Relaxed crystal structures

Ga2SiSe (Pna21), relaxed in r2SCAN+rVV10:
{"group": "Pna2_1", "cell": {"a": 6.95, "b": 7.976, "c": 6.61}, "sites": [["Si", "4a", 0.0898, 0.1235, 0], ["Se", "4a", 0.082, 0.6268, 0.0013], ["Ga", "4a", 0.0765, 0.1107, 0.3607], ["Ga", "4a", 0.0871, 0.6391, 0.3878]]}
